Relaxed structures from a DFT study of the ligand transfer F* + SiHCl(CH3)2 → Cl* + SiHF(CH3)2, which hands Cl to a top Al atom (originally bonded to 3 O and 3 F) on fluorinated α-Al2O3(0001), with 15.3 F per nm²

They can include metastable forms and reference structures, such as a clean host or a free molecule. Learned potentials proposed many of the starting structures, and made any amorphous part.

A slab (Al42C2ClF42H7O42Si), relaxed in r2SCAN+rVV10 with the first 28 atoms held:
137
Lattice="12.5758 0 0 -6.2879 10.891 0 0 0 25" pbc="T T F"
F 10.91 0.639 6
F 1.387 1.123 6.001
F 3.873 1.349 6.001
F 6.419 2.195 6.001
F 9.472 2.679 6
F -0.618 2.905 6
F 1.928 3.751 6
F 4.981 4.235 6
F 7.466 4.461 6
F -2.563 5.307 6
F 0.489 5.791 6
F 2.975 6.017 6
F 5.521 6.863 6
F -4.002 7.347 6
F -1.516 7.573 6
F 1.03 8.419 6.001
F 4.082 8.903 6
F 6.568 9.129 6
F -3.462 9.975 6
F -0.409 10.459 6
F 2.077 10.684 6
Al 5.391 1.038 6.824
Al 0.899 2.593 6.824
Al 8.984 4.149 6.824
Al 4.492 5.705 6.824
Al 0.001 7.261 6.824
Al -4.491 8.817 6.824
Al 3.594 10.373 6.824
Al 2.695 0.518 7.153
Al 10.78 2.074 7.152
Al 6.289 3.631 7.152
Al 1.798 5.186 7.152
Al -2.694 6.743 7.152
Al 5.391 8.298 7.153
Al 0.899 9.854 7.153
O 4.28 0.076 8.066
O 6.779 0.556 8.066
O 9.605 0.924 8.066
O -0.212 1.632 8.066
O 2.287 2.112 8.065
O 5.114 2.48 8.066
O 7.873 3.188 8.066
O 10.371 3.668 8.066
O 0.622 4.035 8.066
O 3.382 4.743 8.066
O 5.88 5.223 8.066
O 8.706 5.591 8.066
O -1.11 6.3 8.065
O 1.389 6.779 8.066
O 4.215 7.147 8.065
O 6.975 7.855 8.066
O -3.103 8.335 8.065
O -0.276 8.703 8.065
O 2.483 9.411 8.065
O 4.982 9.891 8.067
O -4.768 10.259 8.066
Al 0.001 0 8.885
Al 8.086 1.556 8.882
Al 3.594 3.11 8.88
Al -0.898 4.668 8.88
Al 7.187 6.224 8.881
Al 2.696 7.78 8.88
Al -1.795 9.335 8.881
Al 5.392 1.036 9.424
Al 0.898 2.593 9.425
Al 8.982 4.149 9.424
Al 4.492 5.704 9.425
Al 0.001 7.261 9.425
Al -4.491 8.817 9.425
Al 3.595 10.372 9.426
O 8.362 0.112 10.242
O 11.189 0.482 10.243
O 1.111 0.961 10.242
O 3.87 1.669 10.24
O 6.697 2.038 10.243
O 9.197 2.517 10.241
O -0.622 3.225 10.242
O 2.205 3.594 10.242
O 4.705 4.073 10.243
O 7.463 4.779 10.243
O -2.286 5.15 10.241
O 0.214 5.629 10.241
O 2.971 6.334 10.241
O 5.799 6.705 10.24
O 8.299 7.184 10.241
O -1.519 7.892 10.241
O 1.307 8.261 10.242
O 3.806 8.738 10.24
O 6.565 9.447 10.242
O -3.182 9.817 10.239
O -0.683 10.296 10.241
Al 2.696 0.518 11.158
Al 10.78 2.073 11.162
Al 6.289 3.63 11.163
Al 1.797 5.187 11.159
Al -2.694 6.743 11.162
Al 5.39 8.297 11.163
Al 0.899 9.853 11.163
Al 8.086 1.555 11.477
Al 3.594 3.113 11.473
Al -0.9 4.668 11.473
Al 7.187 6.224 11.477
Al 2.695 7.779 11.475
Al -1.796 9.336 11.476
Al 6.288 10.886 11.486
F 7.057 0.4 12.312
F 9.601 1.244 12.311
F -0.481 1.472 12.309
F 2.563 1.959 12.308
F 5.106 2.799 12.312
F 7.599 3.023 12.312
F -1.924 3.513 12.312
F 0.615 4.355 12.309
F 3.105 4.577 12.313
F 6.158 5.067 12.311
F 8.702 5.91 12.311
F -1.383 6.136 12.31
F 1.667 6.623 12.31
F 4.209 7.46 12.308
F 6.7 7.692 12.31
F -2.824 8.181 12.31
F -0.282 9.022 12.311
F 2.209 9.246 12.311
F 5.248 9.733 12.302
F -4.765 10.575 12.303
F -2.278 10.809 12.305
H 0.768 2.666 14.21
H 2.845 0.527 14.858
C 1.113 2.645 15.242
H 1.915 3.38 15.346
Cl 6.456 10.498 15.331
Si 1.707 0.951 15.708
H 0.284 2.95 15.885
C 2.162 0.828 17.503
H 2.981 1.517 17.727
H -3.803 10.711 17.764
H 1.315 1.091 18.139

A slab (Al42C2ClF42H7O42Si), relaxed in r2SCAN+rVV10 with the first 28 atoms held:
137
Lattice="12.5758 0 0 -6.2879 10.891 0 0 0 25" pbc="T T F"
F 10.91 0.639 6
F 1.387 1.123 6.001
F 3.873 1.349 6.001
F 6.419 2.195 6.001
F 9.472 2.679 6
F -0.618 2.905 6
F 1.928 3.751 6
F 4.981 4.235 6
F 7.466 4.461 6
F -2.563 5.307 6
F 0.489 5.791 6
F 2.975 6.017 6
F 5.521 6.863 6
F -4.002 7.347 6
F -1.516 7.573 6
F 1.03 8.419 6.001
F 4.082 8.903 6
F 6.568 9.129 6
F -3.462 9.975 6
F -0.409 10.459 6
F 2.077 10.684 6
Al 5.391 1.038 6.824
Al 0.899 2.593 6.824
Al 8.984 4.149 6.824
Al 4.492 5.705 6.824
Al 0.001 7.261 6.824
Al -4.491 8.817 6.824
Al 3.594 10.373 6.824
Al 2.695 0.519 7.153
Al 10.78 2.074 7.153
Al 6.289 3.63 7.153
Al 1.797 5.186 7.153
Al -2.694 6.742 7.153
Al 5.391 8.299 7.153
Al 0.899 9.854 7.153
O 4.28 0.077 8.066
O 6.778 0.556 8.066
O 9.605 0.924 8.066
O -0.211 1.632 8.066
O 2.287 2.112 8.066
O 5.113 2.48 8.066
O 7.873 3.188 8.066
O 10.371 3.668 8.066
O 0.622 4.036 8.066
O 3.382 4.744 8.066
O 5.88 5.223 8.065
O 8.707 5.591 8.066
O -1.11 6.299 8.066
O 1.388 6.78 8.065
O 4.215 7.147 8.065
O 6.975 7.855 8.065
O -3.103 8.335 8.066
O -0.277 8.703 8.066
O 2.483 9.412 8.065
O 4.982 9.891 8.066
O -4.768 10.259 8.066
Al 0.001 0 8.885
Al 8.086 1.556 8.881
Al 3.594 3.111 8.881
Al -0.897 4.667 8.881
Al 7.187 6.224 8.879
Al 2.695 7.78 8.879
Al -1.796 9.335 8.881
Al 5.39 1.038 9.426
Al 0.899 2.592 9.426
Al 8.984 4.149 9.426
Al 4.491 5.704 9.425
Al 0 7.26 9.425
Al -4.49 8.818 9.425
Al 3.594 10.373 9.425
O 8.361 0.113 10.241
O 11.189 0.483 10.242
O 1.112 0.961 10.243
O 3.87 1.669 10.242
O 6.697 2.039 10.242
O 9.197 2.517 10.242
O -0.621 3.225 10.242
O 2.206 3.595 10.242
O 4.706 4.074 10.243
O 7.463 4.78 10.242
O -2.286 5.15 10.242
O 0.214 5.629 10.242
O 2.971 6.335 10.241
O 5.8 6.706 10.239
O 8.299 7.185 10.241
O -1.519 7.892 10.242
O 1.307 8.262 10.241
O 3.806 8.738 10.237
O 6.566 9.447 10.24
O -3.182 9.818 10.241
O -0.684 10.296 10.241
Al 2.695 0.518 11.164
Al 10.781 2.073 11.164
Al 6.289 3.631 11.162
Al 1.797 5.186 11.162
Al -2.693 6.743 11.163
Al 5.39 8.298 11.155
Al 0.899 9.855 11.162
Al 8.086 1.556 11.476
Al 3.594 3.111 11.476
Al -0.898 4.667 11.476
Al 7.189 6.225 11.472
Al 2.695 7.78 11.473
Al -1.796 9.336 11.477
Al -6.287 10.889 11.485
F 7.056 0.402 12.31
F 9.599 1.242 12.312
F -0.486 1.468 12.312
F 2.565 1.957 12.312
F 5.108 2.802 12.312
F 7.599 3.025 12.311
F -1.927 3.513 12.311
F 0.617 4.355 12.312
F 3.109 4.58 12.312
F 6.159 5.072 12.312
F 8.701 5.911 12.311
F -1.383 6.135 12.312
F 1.669 6.625 12.313
F 4.211 7.459 12.304
F 6.698 7.691 12.309
F -2.824 8.18 12.311
F -0.28 9.022 12.311
F 2.21 9.249 12.307
F 5.244 9.732 12.295
F -4.769 10.574 12.307
F -2.279 10.805 12.31
H 5.552 6.704 14.47
H 3.698 9.123 14.686
Cl 6.399 9.809 15.367
H 4.224 6.263 15.544
C 5.12 6.882 15.454
Si 4.692 8.673 15.69
H 5.838 6.554 16.208
C 4.079 9.023 17.408
H 3.843 10.081 17.536
H 3.174 8.446 17.609
H 4.83 8.749 18.151

A slab (Al42C2ClF42H7O42Si), relaxed in r2SCAN+rVV10 with the first 28 atoms held:
137
Lattice="12.5758 0 0 -6.2879 10.891 0 0 0 25" pbc="T T F"
F 10.91 0.639 6
F 1.387 1.123 6.001
F 3.873 1.349 6.001
F 6.419 2.195 6.001
F 9.472 2.679 6
F -0.618 2.905 6
F 1.928 3.751 6
F 4.981 4.235 6
F 7.466 4.461 6
F -2.563 5.307 6
F 0.489 5.791 6
F 2.975 6.017 6
F 5.521 6.863 6
F -4.002 7.347 6
F -1.516 7.573 6
F 1.03 8.419 6.001
F 4.082 8.903 6
F 6.568 9.129 6
F -3.462 9.975 6
F -0.409 10.459 6
F 2.077 10.684 6
Al 5.391 1.038 6.824
Al 0.899 2.593 6.824
Al 8.984 4.149 6.824
Al 4.492 5.705 6.824
Al 0.001 7.261 6.824
Al -4.491 8.817 6.824
Al 3.594 10.373 6.824
Al 2.696 0.519 7.153
Al 10.78 2.075 7.152
Al 6.288 3.63 7.153
Al 1.798 5.186 7.153
Al -2.694 6.742 7.152
Al 5.39 8.298 7.152
Al 0.899 9.854 7.152
O 4.28 0.076 8.066
O 6.778 0.556 8.066
O 9.605 0.924 8.065
O -0.212 1.632 8.066
O 2.287 2.112 8.066
O 5.113 2.48 8.066
O 7.874 3.188 8.066
O 10.371 3.668 8.066
O 0.622 4.036 8.066
O 3.382 4.744 8.066
O 5.88 5.224 8.065
O 8.707 5.592 8.066
O -1.11 6.3 8.066
O 1.388 6.78 8.066
O 4.215 7.148 8.065
O 6.975 7.855 8.066
O -3.103 8.335 8.066
O -0.277 8.703 8.066
O 2.483 9.411 8.065
O 4.982 9.891 8.066
O -4.768 10.259 8.066
Al 0.001 0.001 8.881
Al 8.086 1.556 8.88
Al 3.594 3.111 8.886
Al -0.898 4.668 8.881
Al 7.187 6.224 8.881
Al 2.696 7.779 8.88
Al -1.796 9.335 8.88
Al 5.39 1.038 9.425
Al 0.9 2.594 9.426
Al 8.984 4.149 9.424
Al 4.491 5.704 9.426
Al 0.001 7.261 9.425
Al -4.491 8.816 9.425
Al 3.594 10.372 9.425
O 8.362 0.112 10.241
O 11.188 0.482 10.242
O 1.111 0.96 10.24
O 3.87 1.668 10.241
O 6.7 2.038 10.239
O 9.198 2.517 10.241
O -0.621 3.224 10.242
O 2.205 3.594 10.243
O 4.705 4.073 10.241
O 7.464 4.78 10.241
O -2.286 5.15 10.242
O 0.214 5.629 10.241
O 2.971 6.338 10.24
O 5.799 6.705 10.241
O 8.299 7.184 10.242
O -1.52 7.892 10.242
O 1.306 8.263 10.242
O 3.807 8.741 10.242
O 6.564 9.447 10.242
O -3.184 9.817 10.241
O -0.684 10.297 10.242
Al 2.694 0.52 11.159
Al 10.78 2.074 11.163
Al 6.289 3.63 11.159
Al 1.798 5.186 11.162
Al -2.694 6.741 11.162
Al 5.39 8.297 11.163
Al 0.899 9.854 11.161
Al 0 -0.001 11.476
Al 8.086 1.556 11.474
Al 3.593 3.113 11.488
Al -0.896 4.667 11.476
Al 7.186 6.222 11.476
Al 2.695 7.779 11.475
Al -1.797 9.335 11.474
F 7.06 0.4 12.309
F 9.599 1.243 12.312
F -0.486 1.467 12.311
F 2.558 1.953 12.305
F 5.117 2.792 12.298
F 7.601 3.023 12.312
F -1.926 3.513 12.312
F 0.617 4.355 12.311
F 3.11 4.59 12.304
F 6.16 5.066 12.311
F 8.701 5.91 12.312
F -1.384 6.136 12.311
F 1.664 6.626 12.309
F 4.21 7.466 12.31
F 6.701 7.691 12.311
F -2.824 8.18 12.312
F -0.283 9.024 12.313
F 2.209 9.247 12.311
F 5.26 9.736 12.312
F -4.774 10.575 12.311
F -2.286 10.801 12.311
H 5.435 1.036 14.365
Cl 3.703 3.143 15.266
Si 4.955 1.536 15.672
H -3.171 10.803 15.921
H 6.916 2.946 16.157
C 3.957 0.233 16.539
C 6.381 2.156 16.686
H -1.711 10.249 16.75
H 7.085 1.344 16.884
H 3.56 0.606 17.485
H 6.042 2.557 17.643
